Relaxed crystal structures

AgCd2AlTe4 (I-4), relaxed in r2SCAN+rVV10:
{"group": "I-4", "cell": {"a": 6.368, "c": 12.764}, "sites": [["Cd", "2a", 0, 0, 0], ["Al", "2b", 0, 0, 0.5], ["Cd", "2c", 0, 0.5, 0.25], ["Ag", "2d", 0, 0.5, 0.75], ["Te", "8g", 0.239, 0.2325, 0.3787]]}
